Relaxed point defects in BiB3O6 (Pca21)

Each is one defect in a periodic cell, named by the atoms that it adds and removes. Nearby atoms may have rearranged, and its site needn't be the most stable one. Unless it was free, the lattice is the bulk crystal's, which may come from another functional.

F in place of one O atom (B48Bi16FO95, charge +1), loosely relaxed in r2SCAN:
160
Lattice="0 -8.9223 0 0 -4.4612 8.5757 -18.4636 0 0" pbc="T T T"
B -7.892 -7.465 0.016
B -17.136 -5.921 0.02
B -7.892 -3.005 0.017
O -14.581 -7.558 0.086
B -5.302 -7.292 0.119
B -14.532 -6.095 0.122
O -5.317 -5.838 0.088
O -14.561 -3.104 0.063
B -5.302 -2.831 0.119
B -14.521 -1.651 0.076
O -5.319 -1.377 0.088
Bi -12.208 -8.245 0.25
Bi -3.006 -5.145 0.237
Bi -3.008 -0.686 0.227
Bi -12.213 -3.795 0.261
O -9.569 -9.51 1.415
O -0.331 -8.343 1.417
O -7.985 -7.76 1.432
O -17.203 -5.622 1.432
O -9.584 -5.047 1.416
O -0.329 -3.885 1.414
O -7.986 -3.305 1.43
O -17.175 -1.126 1.418
O -5.091 -7.791 1.487
O -14.341 -5.598 1.484
O -5.09 -3.33 1.487
O -14.326 -1.144 1.455
O -2.693 -7.831 1.69
O -11.948 -5.577 1.692
O -2.688 -3.365 1.689
O -11.927 -1.09 1.687
O -10.364 -7.334 1.846
O -1.111 -6.067 1.832
O -10.36 -2.863 1.846
O -1.086 -1.609 1.817
B -18.436 -9.686 2.044
B -9.202 -8.157 2.042
B -18.438 -5.236 2.043
B -9.205 -3.696 2.046
Bi -15.546 -8.312 2.134
B -10.571 -1.474 2.148
B -1.344 -7.447 2.162
B -10.582 -5.943 2.159
O -3.912 -5.833 2.234
O -13.144 -3.089 2.22
B -1.334 -2.985 2.157
O -3.908 -1.371 2.233
O -13.19 -7.574 2.257
B -3.927 -7.288 2.263
B -13.193 -6.124 2.264
B -3.925 -2.826 2.263
B -13.158 -1.635 2.265
Bi -6.218 -9.614 2.369
Bi -6.227 -5.151 2.368
Bi -15.491 -3.746 2.365
O -10.496 -10.098 3.579
O -13.359 -10.043 3.622
O -18.117 -9.477 3.551
O -8.9 -8.366 3.564
O -4.136 -7.791 3.63
O -1.253 -7.741 3.576
O -10.499 -5.65 3.576
O -13.384 -5.606 3.633
O -18.133 -5.017 3.557
O -8.903 -3.907 3.559
O -4.135 -3.329 3.63
O -1.248 -3.266 3.574
O -15.756 -9.971 3.816
O -6.537 -7.843 3.838
O -15.775 -5.491 3.823
O -6.535 -3.384 3.836
O -8.122 -10.553 3.975
O -17.342 -7.287 3.972
O -8.123 -6.087 3.975
O -17.333 -2.835 3.967
B -9.244 -9.722 4.182
B -0.021 -8.118 4.182
B -9.261 -5.26 4.181
B -0.026 -3.661 4.183
B -17.109 -10.367 4.288
B -7.888 -7.464 4.306
B -17.136 -5.909 4.293
B -7.89 -3.013 4.302
B -14.528 -10.533 4.389
O -5.321 -10.3 4.377
F -14.654 -7.461 4.364
B -5.3 -7.292 4.406
B -14.554 -5.956 4.395
O -5.32 -5.838 4.378
O -14.564 -3.074 4.364
B -5.3 -2.831 4.405
Bi -2.994 -9.606 4.525
Bi -12.02 -8.28 4.544
Bi -2.996 -5.146 4.523
Bi -12.194 -3.757 4.525
O -17.199 -10.09 5.712
O -9.571 -9.507 5.702
O -0.319 -8.341 5.701
O -7.977 -7.76 5.723
O -17.199 -5.616 5.712
O -9.565 -5.051 5.703
O -0.325 -3.874 5.701
O -7.976 -3.304 5.718
O -14.332 -10.05 5.765
O -5.088 -7.793 5.774
O -14.337 -5.571 5.76
O -5.09 -3.333 5.774
O -11.922 -10.021 5.975
O -2.686 -7.832 5.98
O -11.925 -5.55 5.955
O -2.69 -3.371 5.979
O -10.349 -11.791 6.123
O -1.111 -10.523 6.118
O -10.356 -7.33 6.119
O -1.106 -6.063 6.115
B -18.435 -9.698 6.317
B -9.19 -8.158 6.341
B -18.434 -5.232 6.319
B -9.195 -3.7 6.332
B -1.337 -11.907 6.443
O -13.158 -7.558 6.421
B -1.332 -7.447 6.444
B -10.575 -5.927 6.438
O -13.151 -12.01 6.512
B -3.926 -11.751 6.55
B -13.178 -10.555 6.543
B -10.565 -10.412 6.454
O -3.911 -10.296 6.521
B -13.156 -6.113 6.514
O -3.909 -5.834 6.519
B -3.924 -7.289 6.55
Bi -15.494 -3.745 6.604
Bi -6.215 -9.611 6.667
Bi -15.528 -8.263 6.722
Bi -6.226 -5.149 6.663
O -8.901 -12.825 7.846
O -18.121 -9.488 7.846
O -8.905 -8.364 7.846
O -18.124 -5.028 7.843
O -4.137 -12.254 7.918
O -1.248 -12.201 7.86
O -13.376 -10.066 7.915
O -10.493 -10.118 7.865
O -4.137 -7.791 7.917
O -1.244 -7.735 7.861
O -13.353 -5.633 7.893
O -10.497 -5.643 7.856
O -6.537 -12.302 8.125
O -15.77 -10.004 8.12
O -6.538 -7.843 8.126
O -15.755 -5.537 8.099
O -17.339 -11.773 8.292
O -8.123 -10.545 8.269
O -17.333 -7.305 8.282
O -8.125 -6.087 8.263
B -0.035 -12.598 8.476
B -9.263 -9.722 8.476
B -0.034 -8.136 8.48
B -9.26 -5.258 8.467
B -17.114 -5.909 8.562

F in place of one O atom (B48Bi16FO95, atomic moments summing to 0.8 μB), loosely relaxed in r2SCAN:
160
Lattice="0 -8.9223 0 0 -4.4612 8.5757 -18.4636 0 0" pbc="T T T"
B -7.884 -7.454 0.008
B -17.145 -5.952 0.004
B -7.885 -2.985 0.013
O -14.535 -7.54 0.124
B -5.3 -7.296 0.107
B -14.513 -6.08 0.147
O -5.317 -5.842 0.081
O -14.565 -3.091 0.094
B -5.304 -2.836 0.109
B -14.538 -1.626 0.116
O -5.322 -1.382 0.079
Bi -3 -5.167 0.221
Bi -12.223 -3.737 0.242
Bi -2.987 -0.707 0.225
Bi -12.216 -8.2 0.306
O -9.567 -9.478 1.415
O -0.346 -8.403 1.389
O -7.953 -7.755 1.426
O -17.211 -5.664 1.418
O -9.541 -5.009 1.42
O -0.34 -3.907 1.396
O -7.968 -3.264 1.432
O -17.305 -1.37 1.41
O -5.092 -7.799 1.475
O -14.289 -5.576 1.496
O -5.103 -3.336 1.478
O -14.345 -1.123 1.477
O -2.697 -7.854 1.68
O -11.897 -5.467 1.71
O -2.712 -3.411 1.685
O -11.929 -1.067 1.689
O -10.311 -7.276 1.811
O -1.107 -6.102 1.816
O -10.343 -2.83 1.851
O -1.186 -1.629 1.866
B -0.004 -9.768 2.028
B -9.186 -8.122 2.033
B -18.434 -5.265 2.031
B -9.192 -3.66 2.045
Bi -15.687 -8.228 2.143
B -1.337 -7.484 2.142
B -10.55 -5.895 2.156
O -3.91 -5.85 2.222
O -13.155 -3.055 2.232
B -1.363 -3.025 2.151
B -10.573 -1.446 2.153
O -3.918 -1.391 2.223
O -12.96 -7.493 2.292
B -3.929 -7.301 2.253
B -13.118 -6.078 2.282
B -3.939 -2.845 2.254
B -13.182 -1.596 2.268
Bi -6.228 -9.627 2.36
Bi -6.233 -5.154 2.374
Bi -15.471 -3.731 2.389
O -18.132 -9.516 3.542
O -18.13 -5.052 3.548
O -10.495 -10.059 3.579
O -13.362 -10.03 3.636
O -8.898 -8.335 3.561
O -4.14 -7.802 3.621
O -1.251 -7.771 3.556
O -10.471 -5.642 3.58
O -8.896 -3.881 3.562
O -4.147 -3.341 3.623
O -1.263 -3.326 3.565
O -13.369 -5.562 3.652
O -15.781 -10 3.819
O -6.536 -7.838 3.825
O -15.767 -5.521 3.843
O -6.541 -3.376 3.827
O -8.123 -10.529 3.971
O -17.341 -7.323 3.982
O -8.102 -6.062 3.984
O -17.349 -2.869 3.978
B -9.248 -9.691 4.187
B -0.022 -8.161 4.169
B -9.252 -5.237 4.189
B -0.029 -3.7 4.175
B -17.111 -10.398 4.29
B -7.882 -7.448 4.301
B -17.126 -5.938 4.299
B -7.892 -2.992 4.3
B -14.545 -10.511 4.397
O -5.322 -10.302 4.37
B -5.301 -7.297 4.397
B -14.532 -5.951 4.422
O -5.317 -5.843 4.367
O -14.555 -3.06 4.38
B -5.306 -2.833 4.4
Bi -2.989 -9.627 4.504
Bi -12.085 -8.253 4.513
F -14.562 -7.428 4.479
Bi -2.986 -5.165 4.506
Bi -12.225 -3.723 4.544
O -17.209 -10.115 5.714
O -9.558 -9.484 5.705
O -0.341 -8.378 5.689
O -7.964 -7.743 5.718
O -17.204 -5.642 5.712
O -9.552 -5.026 5.708
O -0.342 -3.913 5.692
O -7.969 -3.276 5.718
O -14.325 -10.021 5.769
O -5.097 -7.794 5.766
O -14.311 -5.517 5.779
O -5.099 -3.333 5.768
O -11.914 -10.004 5.982
O -2.701 -7.851 5.959
O -11.914 -5.517 5.986
O -2.704 -3.39 5.96
O -10.338 -11.765 6.127
O -1.121 -10.559 6.108
O -10.337 -7.302 6.112
O -1.112 -6.098 6.103
B -18.442 -9.732 6.311
B -9.188 -8.132 6.334
B -18.436 -5.264 6.317
B -9.193 -3.674 6.332
B -1.346 -11.943 6.431
B -1.344 -7.479 6.426
B -10.566 -5.911 6.446
O -13.155 -11.981 6.523
B -3.932 -11.76 6.54
B -13.17 -10.531 6.548
B -10.564 -10.387 6.459
O -3.908 -10.306 6.509
O -13.138 -7.523 6.48
B -3.93 -7.299 6.54
O -3.91 -5.846 6.509
B -13.148 -6.08 6.552
Bi -6.226 -9.621 6.657
Bi -15.512 -8.259 6.749
Bi -6.23 -5.158 6.659
Bi -15.475 -3.735 6.675
O -8.895 -12.804 7.847
O -1.273 -12.243 7.847
O -18.149 -9.527 7.839
O -8.895 -8.339 7.847
O -1.27 -7.773 7.846
O -18.147 -5.065 7.836
O -4.137 -12.258 7.909
O -10.479 -10.088 7.869
O -13.374 -10.036 7.919
O -4.14 -7.8 7.909
O -13.373 -5.598 7.921
O -10.475 -5.642 7.863
O -6.534 -12.297 8.107
O -15.771 -10.021 8.13
O -6.538 -7.839 8.113
O -15.791 -5.559 8.127
O -17.375 -11.787 8.229
O -17.358 -7.36 8.182
O -8.111 -10.528 8.271
O -8.106 -6.061 8.268
B -0.046 -8.178 8.45
B -0.044 -12.635 8.458
B -9.252 -9.694 8.477
B -9.255 -5.238 8.469
B -17.156 -5.982 8.566

F in place of one O atom (B48Bi16FO95, charge -1), loosely relaxed in r2SCAN:
160
Lattice="0 -8.9223 0 0 -4.4612 8.5757 -18.4636 0 0" pbc="T T T"
B -7.904 -7.479 0.026
B -7.891 -3.026 0.018
O -14.554 -7.526 0.07
B -14.528 -6.069 0.1
O -14.55 -3.07 0.059
B -5.32 -2.861 0.122
B -14.523 -1.619 0.083
O -5.325 -1.411 0.093
Bi -12.193 -8.216 0.214
B -5.316 -7.342 0.171
O -5.353 -5.895 0.164
Bi -3.036 -5.189 0.209
Bi -12.208 -3.758 0.212
Bi -3.011 -0.707 0.269
O -9.577 -9.517 1.416
O -0.291 -8.322 1.394
O -8.001 -7.757 1.442
O -17.171 -5.59 1.408
O -9.583 -5.057 1.414
O -0.293 -3.832 1.413
O -7.997 -3.317 1.436
O -17.181 -1.161 1.406
O -5.066 -7.848 1.529
O -14.33 -5.569 1.472
O -5.102 -3.365 1.487
O -14.33 -1.124 1.461
O -2.644 -7.851 1.731
O -1.078 -6.01 1.706
O -11.929 -5.546 1.662
O -2.69 -3.369 1.709
O -11.932 -1.077 1.662
O -10.372 -7.337 1.836
O -10.37 -2.867 1.838
O -1.101 -1.582 1.807
B -18.411 -9.673 2.017
B -9.21 -8.164 2.047
B -18.414 -5.194 1.995
B -9.217 -3.706 2.042
B -1.277 -7.364 2.141
B -10.581 -5.944 2.149
B -1.338 -2.964 2.147
B -10.584 -1.475 2.148
O -13.144 -7.535 2.205
B -13.163 -6.075 2.24
O -13.141 -3.066 2.218
B -13.16 -1.613 2.243
Bi -15.436 -8.215 2.314
B -3.897 -7.325 2.305
O -3.89 -5.865 2.257
Bi -15.466 -3.696 2.341
B -3.948 -2.858 2.282
O -3.934 -1.403 2.251
Bi -6.229 -9.661 2.434
Bi -6.206 -5.204 2.378
O -18.116 -9.435 3.506
O -1.051 -7.422 3.528
O -18.099 -4.987 3.53
O -10.529 -10.099 3.567
O -13.379 -10.005 3.598
O -8.909 -8.383 3.558
O -10.512 -5.672 3.572
O -13.336 -5.573 3.61
O -8.947 -3.928 3.562
O -4.208 -3.385 3.629
O -1.244 -3.233 3.572
O -4.1 -7.824 3.658
O -15.772 -9.955 3.823
O -6.532 -7.861 3.839
O -15.71 -5.378 3.843
O -8.18 -10.594 3.937
F -17.118 -7.148 3.924
O -6.595 -3.488 3.863
O -8.137 -6.108 3.971
O -17.341 -2.807 3.985
B -9.281 -9.739 4.175
B -0.755 -8.606 4.206
B -9.275 -5.28 4.179
B -0.027 -3.638 4.18
B -17.134 -10.331 4.288
O -14.572 -7.48 4.343
B -7.892 -7.483 4.306
B -17.051 -5.778 4.27
B -7.928 -3.042 4.302
B -14.534 -10.511 4.387
O -5.55 -10.388 4.42
B -5.27 -7.339 4.414
B -14.508 -6.032 4.384
O -5.308 -5.879 4.39
O -14.548 -3.033 4.354
B -5.374 -2.878 4.424
Bi -2.786 -9.755 4.473
Bi -12.21 -8.201 4.511
Bi -3.033 -5.193 4.533
Bi -12.208 -3.75 4.516
O -17.218 -10.06 5.707
O -9.574 -9.525 5.699
O -0.366 -8.359 5.699
O -7.987 -7.773 5.715
O -17.193 -5.604 5.686
O -9.573 -5.06 5.706
O -0.34 -3.884 5.69
O -8.014 -3.29 5.726
O -14.323 -10.016 5.755
O -5.103 -7.818 5.79
O -14.299 -5.55 5.757
O -5.105 -3.374 5.797
O -11.93 -10.002 5.954
O -2.692 -7.864 5.997
O -11.918 -5.543 5.963
O -2.709 -3.397 6.018
O -10.382 -11.799 6.139
O -10.359 -7.337 6.125
O -1.107 -6.07 6.135
O -1.117 -10.548 6.162
B -18.447 -9.686 6.344
B -9.199 -8.169 6.331
B -18.439 -5.237 6.306
B -9.216 -3.701 6.339
B -10.581 -10.4 6.438
B -10.57 -5.944 6.44
O -13.153 -11.987 6.504
B -1.36 -11.937 6.466
B -13.165 -10.532 6.532
O -13.146 -7.531 6.497
B -1.357 -7.456 6.458
B -13.153 -6.076 6.534
O -3.914 -5.871 6.531
B -3.952 -11.782 6.597
Bi -6.155 -9.678 6.616
Bi -15.494 -8.203 6.631
B -3.924 -7.334 6.552
Bi -15.477 -3.737 6.637
O -3.973 -10.351 6.677
Bi -6.207 -5.199 6.693
O -18.116 -9.463 7.84
O -8.914 -8.378 7.846
O -18.099 -5.011 7.826
O -8.92 -12.841 7.853
O -1.255 -12.23 7.87
O -10.513 -10.107 7.856
O -13.361 -10.04 7.903
O -4.155 -7.83 7.922
O -1.249 -7.728 7.878
O -10.505 -5.659 7.862
O -13.352 -5.582 7.904
O -4.169 -12.332 7.955
O -15.755 -9.984 8.087
O -6.55 -7.863 8.132
O -15.749 -5.523 8.087
O -6.554 -12.344 8.159
O -17.342 -11.742 8.244
O -17.33 -7.287 8.238
O -8.148 -10.571 8.264
O -8.137 -6.104 8.267
B -0.02 -12.589 8.471
B -9.267 -9.732 8.463
B -0.023 -8.106 8.469
B -9.267 -5.272 8.472
B -17.111 -10.36 8.568
B -17.11 -5.902 8.56

F in place of one O atom (B48Bi16FO95, charge +1), loosely relaxed in HSE06:
160
Lattice="0 -8.9223 0 0 -4.4612 8.5757 -18.4636 0 0" pbc="T T T"
B -7.897 -7.469 0.013
B -17.145 -5.917 0.018
B -7.897 -3.009 0.013
O -14.579 -7.564 0.089
B -5.3 -7.282 0.119
B -14.534 -6.106 0.125
O -5.316 -5.834 0.093
O -14.552 -3.108 0.067
B -5.3 -2.821 0.119
B -14.518 -1.662 0.072
O -5.317 -1.373 0.094
Bi -12.212 -8.262 0.29
Bi -3.015 -5.129 0.267
Bi -12.224 -3.809 0.291
Bi -3.019 -0.668 0.256
O -9.578 -9.508 1.404
O -0.345 -8.345 1.405
O -7.987 -7.775 1.42
O -17.21 -5.608 1.422
O -9.593 -5.045 1.405
O -0.343 -3.888 1.401
O -7.989 -3.318 1.418
O -14.312 -1.153 1.448
O -17.177 -1.107 1.405
O -5.08 -7.786 1.481
O -14.328 -5.601 1.479
O -5.077 -3.324 1.482
O -2.695 -7.816 1.691
O -11.946 -5.589 1.694
O -2.688 -3.349 1.691
O -11.925 -1.104 1.69
O -10.355 -7.334 1.842
O -1.107 -6.067 1.836
O -10.351 -2.863 1.844
O -1.076 -1.61 1.818
B -18.435 -9.675 2.037
B -9.2 -8.166 2.033
B -18.44 -5.227 2.036
B -9.205 -3.704 2.037
Bi -15.539 -8.339 2.144
B -10.563 -1.478 2.147
B -1.34 -7.445 2.158
B -10.576 -5.946 2.156
O -3.913 -5.828 2.239
O -13.151 -3.093 2.228
B -1.327 -2.982 2.153
O -3.909 -1.366 2.237
O -13.193 -7.577 2.254
B -3.929 -7.278 2.264
B -13.193 -6.134 2.266
B -3.925 -2.815 2.264
B -13.156 -1.645 2.272
Bi -6.201 -9.595 2.403
Bi -6.214 -5.137 2.4
Bi -15.489 -3.758 2.395
O -18.108 -9.466 3.538
O -18.13 -5.006 3.547
O -8.891 -3.916 3.546
O -13.367 -10.055 3.62
O -10.486 -10.096 3.567
O -8.89 -8.375 3.551
O -4.147 -7.785 3.624
O -1.254 -7.749 3.564
O -13.396 -5.614 3.628
O -10.492 -5.646 3.564
O -4.146 -3.324 3.623
O -1.247 -3.27 3.562
O -15.756 -9.986 3.819
O -6.534 -7.833 3.841
O -15.78 -5.496 3.83
O -6.533 -3.373 3.837
O -8.126 -10.56 3.979
O -17.359 -7.276 3.974
O -8.129 -6.095 3.978
O -17.345 -2.826 3.968
B -9.243 -9.722 4.174
B -0.024 -8.117 4.175
B -9.261 -5.259 4.173
B -0.03 -3.66 4.175
B -17.115 -10.361 4.285
B -7.893 -7.469 4.301
B -17.148 -5.903 4.291
B -7.894 -3.017 4.298
B -14.527 -10.541 4.391
O -5.319 -10.297 4.381
F -14.666 -7.454 4.369
B -5.299 -7.282 4.408
B -14.559 -5.974 4.395
O -5.318 -5.835 4.383
O -14.561 -3.078 4.367
B -5.298 -2.821 4.406
Bi -3.009 -9.587 4.553
Bi -12.014 -8.297 4.593
Bi -3.011 -5.129 4.55
Bi -12.216 -3.774 4.56
O -17.204 -10.075 5.701
O -9.582 -9.504 5.692
O -0.334 -8.344 5.69
O -7.982 -7.774 5.71
O -17.205 -5.598 5.702
O -9.573 -5.049 5.692
O -0.338 -3.876 5.689
O -7.979 -3.319 5.706
O -14.322 -10.055 5.764
O -5.076 -7.787 5.769
O -14.326 -5.571 5.753
O -5.078 -3.327 5.767
O -11.92 -10.037 5.984
O -2.688 -7.818 5.982
O -11.923 -5.563 5.958
O -2.691 -3.356 5.98
O -10.34 -11.793 6.119
O -1.104 -10.524 6.122
O -10.348 -7.329 6.116
O -1.1 -6.064 6.117
B -18.435 -9.688 6.31
B -9.188 -8.167 6.334
B -18.435 -5.222 6.314
B -9.194 -3.708 6.324
B -1.332 -11.906 6.44
O -13.162 -7.561 6.422
B -1.326 -7.445 6.441
B -10.568 -5.927 6.435
O -13.159 -12.018 6.518
B -13.181 -10.569 6.547
B -10.556 -10.418 6.454
O -3.911 -10.291 6.526
B -13.157 -6.121 6.515
O -3.909 -5.83 6.526
B -3.927 -11.74 6.55
B -3.925 -7.278 6.552
Bi -15.47 -3.767 6.62
Bi -6.2 -9.597 6.692
Bi -6.215 -5.133 6.688
Bi -15.52 -8.285 6.753
O -8.888 -12.835 7.833
O -1.247 -12.208 7.848
O -18.111 -9.477 7.834
O -8.894 -8.374 7.833
O -1.241 -7.741 7.85
O -10.489 -5.638 7.844
O -18.115 -5.019 7.832
O -4.148 -12.249 7.911
O -13.388 -10.077 7.912
O -10.485 -10.115 7.854
O -4.147 -7.785 7.912
O -13.36 -5.641 7.887
O -6.535 -12.291 8.128
O -15.772 -10.018 8.126
O -6.536 -7.831 8.129
O -15.754 -5.547 8.101
O -17.35 -11.765 8.292
O -8.128 -10.552 8.273
O -17.342 -7.297 8.284
O -8.13 -6.094 8.266
B -0.036 -12.597 8.469
B -9.262 -9.722 8.469
B -0.033 -8.135 8.472
B -9.26 -5.257 8.458
B -17.118 -5.906 8.557

F in place of one O atom (B48Bi16FO95, charge -1, atomic moments summing to 1.6 μB), relaxed in HSE06:
160
Lattice="0 -8.9223 0 0 -4.4612 8.5757 -18.4636 0 0" pbc="T T T"
B -17.146 -5.93 0.01
O -14.527 -7.52 0.14
B -5.295 -7.296 0.102
O -5.317 -5.848 0.073
B -5.295 -2.836 0.102
O -5.316 -1.39 0.075
B -14.516 -6.07 0.153
Bi -3.009 -5.158 0.244
Bi -12.255 -3.737 0.227
O -14.599 -3.049 0.17
B -14.556 -1.594 0.16
Bi -12.206 -8.222 0.331
Bi -3.005 -0.689 0.263
O -9.553 -9.499 1.397
O -0.363 -8.388 1.384
O -7.951 -7.781 1.406
O -17.227 -5.63 1.416
O -9.529 -5.043 1.4
O -0.36 -3.894 1.389
O -7.946 -3.312 1.407
O -17.327 -1.34 1.408
O -5.084 -7.803 1.465
O -14.283 -5.563 1.495
O -5.091 -3.346 1.465
O -14.325 -1.096 1.509
O -2.702 -7.84 1.677
O -11.896 -5.49 1.711
O -2.713 -3.397 1.678
O -10.309 -2.872 1.745
O -11.9 -1.092 1.716
O -10.295 -7.291 1.792
O -1.114 -6.089 1.819
O -1.192 -1.613 1.868
B -0.012 -9.742 2.03
B -9.183 -8.155 2.02
B -18.444 -5.24 2.028
B -9.18 -3.701 2.006
B -1.337 -7.472 2.139
B -10.547 -5.913 2.141
B -1.362 -3.011 2.148
B -10.525 -1.515 2.139
Bi -15.663 -8.236 2.185
B -3.936 -7.296 2.248
O -3.917 -5.85 2.22
O -13.146 -3.064 2.243
B -3.942 -2.843 2.248
O -3.924 -1.395 2.22
O -12.978 -7.491 2.281
B -13.126 -6.069 2.285
B -13.162 -1.613 2.288
Bi -6.232 -9.615 2.401
Bi -6.227 -5.159 2.393
Bi -15.429 -3.71 2.415
O -10.369 -10.273 3.546
O -18.127 -9.487 3.534
O -8.868 -8.394 3.525
O -1.26 -7.766 3.547
O -18.146 -5.023 3.543
O -8.876 -3.899 3.535
O -13.345 -10.052 3.639
O -4.149 -7.807 3.609
O -13.408 -5.566 3.648
O -10.466 -5.644 3.557
O -4.145 -3.348 3.611
O -1.273 -3.311 3.556
O -15.776 -10.001 3.825
O -6.531 -7.843 3.822
O -6.52 -3.401 3.829
O -15.793 -5.463 3.863
O -8.041 -10.543 4.014
O -17.371 -7.283 3.964
O -8.117 -6.093 3.971
O -17.371 -2.844 3.971
B -9.223 -9.75 4.171
B -0.026 -8.14 4.159
B -9.258 -5.251 4.174
B -0.039 -3.681 4.167
B -17.118 -10.384 4.291
B -7.897 -7.477 4.284
B -17.144 -5.905 4.298
B -7.875 -3.019 4.294
B -14.527 -10.502 4.404
O -5.307 -10.317 4.365
Bi -12.035 -8.22 4.35
B -5.297 -7.298 4.393
B -14.566 -5.937 4.445
O -5.314 -5.853 4.365
O -14.548 -3.049 4.397
B -5.291 -2.842 4.395
Bi -2.993 -9.616 4.532
Bi -2.995 -5.152 4.543
F -14.734 -7.361 4.557
Bi -12.259 -3.745 4.603
O -17.223 -10.1 5.7
O -9.558 -9.507 5.683
O -0.351 -8.363 5.677
O -7.975 -7.775 5.691
O -17.229 -5.622 5.707
O -9.574 -5.038 5.688
O -0.36 -3.9 5.685
O -7.969 -3.329 5.7
O -14.324 -10.026 5.773
O -5.085 -7.804 5.755
O -14.297 -5.472 5.789
O -5.082 -3.343 5.758
O -11.91 -10.012 5.977
O -2.702 -7.839 5.955
O -11.929 -5.546 6.022
O -2.702 -3.376 5.962
O -10.331 -11.78 6.133
O -1.122 -10.542 6.111
O -10.331 -7.314 6.142
O -1.122 -6.084 6.111
B -18.435 -9.71 6.305
B -9.201 -8.159 6.31
B -18.444 -5.243 6.318
B -9.2 -3.7 6.315
B -1.34 -11.926 6.43
B -10.575 -10.39 6.439
B -1.339 -7.47 6.422
O -13.157 -11.967 6.548
B -3.933 -11.755 6.537
B -13.153 -10.51 6.539
O -3.914 -10.307 6.506
B -3.933 -7.296 6.534
B -10.573 -5.937 6.454
O -3.916 -5.849 6.506
B -13.177 -6.069 6.607
Bi -6.234 -9.617 6.673
O -13.227 -7.483 6.661
Bi -6.229 -5.153 6.684
Bi -15.421 -3.722 6.711
Bi -15.402 -8.229 6.783
O -8.872 -12.837 7.829
O -1.27 -12.226 7.84
O -18.139 -9.502 7.829
O -8.864 -8.375 7.826
O -1.274 -7.777 7.833
O -18.15 -5.037 7.831
O -4.141 -12.257 7.9
O -10.474 -10.086 7.851
O -13.394 -10.007 7.911
O -4.141 -7.801 7.898
O -10.469 -5.639 7.86
O -13.42 -5.519 7.953
O -6.525 -12.304 8.102
O -15.772 -10.023 8.15
O -6.524 -7.841 8.098
O -17.384 -11.764 8.246
O -8.113 -10.559 8.249
O -17.38 -7.327 8.189
O -15.805 -5.533 8.158
O -8.108 -6.093 8.256
B -0.043 -8.16 8.439
B -0.044 -12.616 8.454
B -9.249 -9.714 8.456
B -9.249 -5.255 8.463
B -7.886 -11.938 8.571
B -7.883 -7.475 8.57
B -17.17 -5.962 8.572
